Relaxed structures from a DFT study of NF3 adsorbed on fluorinated rutile TiO2(110), with 5.2 terminal F and 5.2 bridging F per nm²

They can include metastable forms and reference structures, such as a clean host or a free molecule. Learned potentials proposed many of the starting structures, and made any amorphous part.

A slab (F15H12NO72Ti36), relaxed in r2SCAN+rVV10 with the first 54 atoms held:
136
Lattice="10.9719 0 0 3.3121 10.4601 0 0 0 28" pbc="T T F"
H 0.694 0.504 5
H 3.074 2.247 5
H 5.455 3.991 5
H 7.835 5.734 5
H 10.216 7.477 5
H 12.597 9.221 5
H 6.2 1.511 5.433
O 2.484 1.582 5.391
O 4.865 3.325 5.391
H 8.581 3.255 5.433
H 10.962 4.998 5.433
O 7.245 5.068 5.391
H 2.371 6.741 5.433
O 9.626 6.812 5.391
H 4.751 8.485 5.433
O 12.007 8.555 5.391
H 7.132 10.228 5.433
O 3.415 10.299 5.391
O 6.676 0.872 6.001
O 9.057 2.615 6.001
O 11.438 4.358 6.001
O 2.846 6.102 6.001
O 5.227 7.845 6.001
O 7.608 9.588 6.001
Ti 0 0 7.27
Ti 5.486 0 7.27
O 9.032 0.152 7.27
O 4.321 1.591 7.27
Ti 2.381 1.743 7.27
Ti 7.867 1.743 7.27
O 11.413 1.895 7.27
O 6.701 3.335 7.27
Ti 4.761 3.487 7.27
Ti 10.247 3.487 7.27
O 2.821 3.639 7.27
O 9.082 5.078 7.27
Ti 1.656 5.23 7.27
Ti 7.142 5.23 7.27
O 5.202 5.382 7.27
O 11.463 6.821 7.27
Ti 4.037 6.973 7.27
Ti 9.523 6.973 7.27
O 7.583 7.125 7.27
O 2.871 8.565 7.27
Ti 6.417 8.717 7.27
Ti 11.903 8.717 7.27
O 9.963 8.869 7.27
O 5.252 10.308 7.27
O 6.676 0.872 8.538
O 9.057 2.615 8.538
O 11.438 4.358 8.538
O 2.846 6.102 8.538
O 5.227 7.845 8.538
O 7.608 9.588 8.538
O 2.405 1.734 9.28
O 4.786 3.478 9.28
O 7.167 5.221 9.28
O 9.547 6.964 9.28
O 11.928 8.708 9.28
O 3.337 10.451 9.28
O 8.62 0.723 10.53
Ti 6.677 0.852 10.499
O 4.76 0.997 10.543
O 11.001 2.466 10.529
Ti 9.059 2.596 10.498
O 7.142 2.741 10.545
O 2.409 4.209 10.53
Ti 11.439 4.338 10.499
O 9.522 4.484 10.544
O 4.789 5.952 10.529
Ti 2.848 6.082 10.498
O 11.902 6.227 10.544
O 7.17 7.695 10.53
Ti 5.228 7.826 10.498
O 3.311 7.971 10.544
O 9.551 9.439 10.528
Ti 7.61 9.569 10.498
O 5.692 9.714 10.544
Ti 1.157 0.824 10.572
Ti 3.538 2.567 10.574
Ti 5.918 4.31 10.573
Ti 8.299 6.054 10.573
Ti 10.68 7.797 10.574
Ti 13.06 9.541 10.573
O 2.397 1.734 11.822
O 4.777 3.477 11.822
O 7.158 5.221 11.821
O 9.539 6.965 11.822
O 11.918 8.707 11.822
O 3.328 10.451 11.821
O 6.694 0.85 12.519
O 9.081 2.599 12.52
O 11.458 4.339 12.523
O 2.866 6.082 12.522
O 5.244 7.824 12.519
O 7.631 9.571 12.52
Ti 7.935 1.659 13.705
Ti 10.315 3.402 13.717
Ti 1.723 5.145 13.712
Ti 4.104 6.888 13.715
Ti 6.484 8.631 13.705
Ti 8.864 10.376 13.719
O 9.033 0.163 13.775
O 4.361 1.548 13.802
O 11.414 1.907 13.781
O 6.741 3.292 13.796
O 2.822 3.648 13.781
O 9.122 5.036 13.802
O 5.202 5.392 13.779
O 11.501 6.779 13.801
O 7.582 7.135 13.775
O 2.91 8.521 13.8
O 9.963 8.881 13.783
O 5.29 10.265 13.796
Ti 2.44 1.67 13.904
Ti 4.821 3.413 13.905
Ti 7.201 5.157 13.901
Ti 9.581 6.902 13.904
Ti 11.961 8.645 13.905
Ti 3.371 10.386 13.901
F 6.703 0.859 15.011
F 9.076 2.595 15.018
F 11.459 4.34 15.022
F 2.866 6.082 15.021
F 5.249 7.827 15.018
F 7.62 9.564 15.014
F 10.968 0.018 15.653
F 2.382 1.755 15.657
F 4.76 3.505 15.656
F 7.137 5.247 15.653
F 9.514 6.998 15.656
F 11.9 8.737 15.657
F 4.853 0.891 17.237
F 9.434 9.619 17.273
F 6.889 1.064 17.886
N 5.781 0.256 18.045

A slab (F15H12NO72Ti36), relaxed in r2SCAN+rVV10 with the first 54 atoms held:
136
Lattice="10.9719 0 0 3.3121 10.4601 0 0 0 28" pbc="T T F"
H 0.694 0.504 5
H 3.074 2.247 5
H 5.455 3.991 5
H 7.835 5.734 5
H 10.216 7.477 5
H 12.597 9.221 5
H 6.2 1.511 5.433
O 2.484 1.582 5.391
O 4.865 3.325 5.391
H 8.581 3.255 5.433
H 10.962 4.998 5.433
O 7.245 5.068 5.391
H 2.371 6.741 5.433
O 9.626 6.812 5.391
H 4.751 8.485 5.433
O 12.007 8.555 5.391
H 7.132 10.228 5.433
O 3.415 10.299 5.391
O 6.676 0.872 6.001
O 9.057 2.615 6.001
O 11.438 4.358 6.001
O 2.846 6.102 6.001
O 5.227 7.845 6.001
O 7.608 9.588 6.001
Ti 0 0 7.27
Ti 5.486 0 7.27
O 9.032 0.152 7.27
O 4.321 1.591 7.27
Ti 2.381 1.743 7.27
Ti 7.867 1.743 7.27
O 11.413 1.895 7.27
O 6.701 3.335 7.27
Ti 4.761 3.487 7.27
Ti 10.247 3.487 7.27
O 2.821 3.639 7.27
O 9.082 5.078 7.27
Ti 1.656 5.23 7.27
Ti 7.142 5.23 7.27
O 5.202 5.382 7.27
O 11.463 6.821 7.27
Ti 4.037 6.973 7.27
Ti 9.523 6.973 7.27
O 7.583 7.125 7.27
O 2.871 8.565 7.27
Ti 6.417 8.717 7.27
Ti 11.903 8.717 7.27
O 9.963 8.869 7.27
O 5.252 10.308 7.27
O 6.676 0.872 8.538
O 9.057 2.615 8.538
O 11.438 4.358 8.538
O 2.846 6.102 8.538
O 5.227 7.845 8.538
O 7.608 9.588 8.538
O 2.405 1.735 9.279
O 4.785 3.479 9.28
O 7.166 5.222 9.28
O 9.547 6.965 9.28
O 11.927 8.709 9.28
O 3.336 10.452 9.28
O 8.619 0.723 10.53
Ti 6.677 0.853 10.499
O 4.76 0.998 10.543
O 11 2.466 10.531
Ti 9.058 2.596 10.498
O 7.141 2.741 10.542
O 2.409 4.21 10.53
Ti 11.438 4.34 10.499
O 9.522 4.485 10.543
O 4.789 5.953 10.531
Ti 2.848 6.083 10.498
O 11.902 6.228 10.543
O 7.17 7.696 10.531
Ti 5.228 7.827 10.498
O 3.311 7.971 10.542
O 9.551 9.44 10.53
Ti 7.609 9.57 10.498
O 5.692 9.715 10.542
Ti 1.158 0.826 10.572
Ti 3.538 2.569 10.572
Ti 5.919 4.311 10.574
Ti 8.299 6.055 10.572
Ti 10.681 7.8 10.571
Ti 13.062 9.542 10.573
O 2.397 1.735 11.82
O 4.778 3.477 11.821
O 7.159 5.219 11.82
O 9.538 6.966 11.821
O 11.92 8.706 11.821
O 3.328 10.45 11.82
O 6.695 0.858 12.521
O 9.073 2.599 12.52
O 11.456 4.345 12.521
O 2.863 6.086 12.521
O 5.245 7.831 12.52
O 7.626 9.573 12.52
Ti 7.932 1.661 13.714
Ti 10.313 3.403 13.709
Ti 1.724 5.146 13.715
Ti 4.103 6.892 13.71
Ti 6.484 8.634 13.712
Ti 8.865 10.377 13.711
O 9.03 0.165 13.775
O 4.358 1.551 13.801
O 11.411 1.907 13.771
O 6.74 3.295 13.803
O 2.821 3.653 13.775
O 9.121 5.04 13.806
O 5.201 5.395 13.774
O 11.498 6.779 13.808
O 7.578 7.138 13.768
O 2.909 8.524 13.801
O 9.966 8.885 13.769
O 5.29 10.268 13.801
Ti 2.438 1.671 13.902
Ti 4.819 3.416 13.904
Ti 7.198 5.161 13.903
Ti 9.58 6.903 13.896
Ti 11.96 8.645 13.903
Ti 3.369 10.39 13.902
F 6.695 0.854 15.019
F 9.079 2.597 15.019
F 11.461 4.326 15.017
F 2.87 6.087 15.017
F 5.247 7.827 15.018
F 7.63 9.569 15.018
F 9.489 7.03 15.647
F 10.962 0.025 15.653
F 2.368 1.772 15.652
F 4.751 3.511 15.655
F 7.131 5.261 15.654
F 11.893 8.745 15.655
N 11.739 6.052 17.242
F 1.835 5.259 17.638
F 10.663 5.298 17.664
F 11.768 7.054 18.18

A slab (F15H12NO72Ti36), relaxed in r2SCAN+rVV10 with the first 54 atoms held:
136
Lattice="10.9719 0 0 3.3121 10.4601 0 0 0 28" pbc="T T F"
H 0.694 0.504 5
H 3.074 2.247 5
H 5.455 3.991 5
H 7.835 5.734 5
H 10.216 7.477 5
H 12.597 9.221 5
H 6.2 1.511 5.433
O 2.484 1.582 5.391
O 4.865 3.325 5.391
H 8.581 3.255 5.433
H 10.962 4.998 5.433
O 7.245 5.068 5.391
H 2.371 6.741 5.433
O 9.626 6.812 5.391
H 4.751 8.485 5.433
O 12.007 8.555 5.391
H 7.132 10.228 5.433
O 3.415 10.299 5.391
O 6.676 0.872 6.001
O 9.057 2.615 6.001
O 11.438 4.358 6.001
O 2.846 6.102 6.001
O 5.227 7.845 6.001
O 7.608 9.588 6.001
Ti 0 0 7.27
Ti 5.486 0 7.27
O 9.032 0.152 7.27
O 4.321 1.591 7.27
Ti 2.381 1.743 7.27
Ti 7.867 1.743 7.27
O 11.413 1.895 7.27
O 6.701 3.335 7.27
Ti 4.761 3.487 7.27
Ti 10.247 3.487 7.27
O 2.821 3.639 7.27
O 9.082 5.078 7.27
Ti 1.656 5.23 7.27
Ti 7.142 5.23 7.27
O 5.202 5.382 7.27
O 11.463 6.821 7.27
Ti 4.037 6.973 7.27
Ti 9.523 6.973 7.27
O 7.583 7.125 7.27
O 2.871 8.565 7.27
Ti 6.417 8.717 7.27
Ti 11.903 8.717 7.27
O 9.963 8.869 7.27
O 5.252 10.308 7.27
O 6.676 0.872 8.538
O 9.057 2.615 8.538
O 11.438 4.358 8.538
O 2.846 6.102 8.538
O 5.227 7.845 8.538
O 7.608 9.588 8.538
O 2.405 1.735 9.28
O 4.786 3.478 9.28
O 7.165 5.222 9.28
O 9.547 6.965 9.28
O 11.927 8.708 9.28
O 3.336 10.452 9.28
O 8.619 0.723 10.531
Ti 6.679 0.855 10.499
O 4.76 0.998 10.543
O 11 2.466 10.53
Ti 9.06 2.598 10.498
O 7.141 2.741 10.544
O 2.408 4.209 10.53
Ti 11.441 4.34 10.499
O 9.522 4.484 10.542
O 4.789 5.953 10.53
Ti 2.849 6.085 10.498
O 11.902 6.228 10.543
O 7.17 7.696 10.531
Ti 5.23 7.828 10.498
O 3.311 7.971 10.543
O 9.551 9.44 10.53
Ti 7.611 9.571 10.498
O 5.692 9.715 10.543
Ti 1.158 0.824 10.573
Ti 3.538 2.568 10.573
Ti 5.92 4.312 10.571
Ti 8.3 6.055 10.575
Ti 10.68 7.798 10.572
Ti 13.06 9.542 10.573
O 2.398 1.733 11.821
O 4.777 3.478 11.822
O 7.159 5.219 11.821
O 9.538 6.964 11.821
O 11.919 8.708 11.821
O 3.329 10.45 11.82
O 6.694 0.855 12.521
O 9.078 2.6 12.52
O 11.455 4.342 12.521
O 2.865 6.085 12.521
O 5.245 7.829 12.52
O 7.628 9.572 12.521
Ti 7.936 1.659 13.709
Ti 10.315 3.404 13.715
Ti 1.723 5.146 13.711
Ti 4.104 6.889 13.713
Ti 6.483 8.633 13.71
Ti 8.865 10.376 13.715
O 9.034 0.164 13.772
O 4.361 1.551 13.806
O 11.412 1.908 13.777
O 6.738 3.292 13.804
O 2.818 3.649 13.771
O 9.12 5.037 13.803
O 5.204 5.397 13.771
O 11.5 6.78 13.801
O 7.581 7.137 13.776
O 2.909 8.523 13.801
O 9.962 8.881 13.776
O 5.291 10.267 13.799
Ti 2.439 1.672 13.903
Ti 4.82 3.415 13.897
Ti 7.2 5.159 13.904
Ti 9.581 6.902 13.904
Ti 11.962 8.645 13.902
Ti 3.371 10.388 13.902
F 6.71 0.845 15.017
F 9.076 2.596 15.019
F 11.459 4.341 15.02
F 2.867 6.082 15.019
F 5.247 7.827 15.018
F 7.625 9.566 15.018
F 4.736 3.535 15.649
F 10.966 0.021 15.653
F 2.373 1.765 15.655
F 7.133 5.251 15.655
F 9.514 6.998 15.655
F 11.894 8.743 15.653
N 4.995 1.091 17.246
F 8.751 10.294 17.633
F 6.031 1.895 17.68
F 4.024 1.348 18.182

A slab (F15H12NO72Ti36), relaxed in r2SCAN+rVV10 with the first 54 atoms held:
136
Lattice="10.9719 0 0 3.3121 10.4601 0 0 0 28" pbc="T T F"
H 0.694 0.504 5
H 3.074 2.247 5
H 5.455 3.991 5
H 7.835 5.734 5
H 10.216 7.477 5
H 12.597 9.221 5
H 6.2 1.511 5.433
O 2.484 1.582 5.391
O 4.865 3.325 5.391
H 8.581 3.255 5.433
H 10.962 4.998 5.433
O 7.245 5.068 5.391
H 2.371 6.741 5.433
O 9.626 6.812 5.391
H 4.751 8.485 5.433
O 12.007 8.555 5.391
H 7.132 10.228 5.433
O 3.415 10.299 5.391
O 6.676 0.872 6.001
O 9.057 2.615 6.001
O 11.438 4.358 6.001
O 2.846 6.102 6.001
O 5.227 7.845 6.001
O 7.608 9.588 6.001
Ti 0 0 7.27
Ti 5.486 0 7.27
O 9.032 0.152 7.27
O 4.321 1.591 7.27
Ti 2.381 1.743 7.27
Ti 7.867 1.743 7.27
O 11.413 1.895 7.27
O 6.701 3.335 7.27
Ti 4.761 3.487 7.27
Ti 10.247 3.487 7.27
O 2.821 3.639 7.27
O 9.082 5.078 7.27
Ti 1.656 5.23 7.27
Ti 7.142 5.23 7.27
O 5.202 5.382 7.27
O 11.463 6.821 7.27
Ti 4.037 6.973 7.27
Ti 9.523 6.973 7.27
O 7.583 7.125 7.27
O 2.871 8.565 7.27
Ti 6.417 8.717 7.27
Ti 11.903 8.717 7.27
O 9.963 8.869 7.27
O 5.252 10.308 7.27
O 6.676 0.872 8.538
O 9.057 2.615 8.538
O 11.438 4.358 8.538
O 2.846 6.102 8.538
O 5.227 7.845 8.538
O 7.608 9.588 8.538
O 2.406 1.734 9.279
O 4.786 3.477 9.279
O 7.167 5.221 9.28
O 9.547 6.964 9.28
O 11.928 8.707 9.28
O 3.337 10.451 9.28
O 8.619 0.723 10.528
Ti 6.679 0.852 10.498
O 4.76 0.998 10.545
O 11 2.466 10.529
Ti 9.058 2.597 10.499
O 7.141 2.742 10.544
O 2.408 4.209 10.529
Ti 11.442 4.336 10.499
O 9.521 4.484 10.544
O 4.789 5.953 10.528
Ti 2.848 6.082 10.498
O 11.902 6.228 10.544
O 7.17 7.696 10.529
Ti 5.229 7.826 10.499
O 3.311 7.971 10.545
O 9.55 9.439 10.529
Ti 7.611 9.567 10.499
O 5.692 9.715 10.543
Ti 1.158 0.824 10.573
Ti 3.539 2.567 10.573
Ti 5.918 4.313 10.573
Ti 8.3 6.054 10.572
Ti 10.682 7.798 10.572
Ti 13.06 9.544 10.575
O 2.393 1.738 11.82
O 4.774 3.483 11.82
O 7.154 5.227 11.821
O 9.536 6.967 11.822
O 11.915 8.714 11.821
O 3.324 10.455 11.821
O 6.696 0.857 12.52
O 9.074 2.597 12.521
O 11.455 4.343 12.521
O 2.865 6.085 12.52
O 5.246 7.83 12.521
O 7.625 9.571 12.521
Ti 5.451 0.058 13.708
Ti 7.832 1.798 13.715
Ti 10.212 3.542 13.711
Ti 12.592 5.286 13.713
Ti 4.001 7.027 13.71
Ti 6.381 8.772 13.715
O 9.029 0.167 13.81
O 4.358 1.555 13.765
O 11.41 1.91 13.808
O 6.738 3.297 13.77
O 2.818 3.653 13.808
O 9.115 5.037 13.764
O 5.199 5.398 13.807
O 11.502 6.785 13.764
O 7.582 7.142 13.813
O 2.906 8.526 13.769
O 9.958 8.882 13.812
O 5.287 10.269 13.769
Ti 10.946 0.043 13.905
Ti 2.354 1.788 13.902
Ti 4.735 3.531 13.903
Ti 7.117 5.273 13.903
Ti 9.496 7.018 13.897
Ti 11.878 8.76 13.905
F 6.686 0.865 15.019
F 9.069 2.61 15.02
F 11.447 4.354 15.018
F 2.858 6.096 15.018
F 5.234 7.838 15.018
F 7.614 9.598 15.016
F 9.593 6.89 15.648
F 2.434 1.684 15.652
F 4.81 3.432 15.653
F 7.191 5.173 15.655
F 11.951 8.659 15.655
F 3.363 10.402 15.655
N 7.356 7.864 17.24
F 6.273 8.619 17.666
F 8.418 8.641 17.66
F 7.37 6.845 18.159
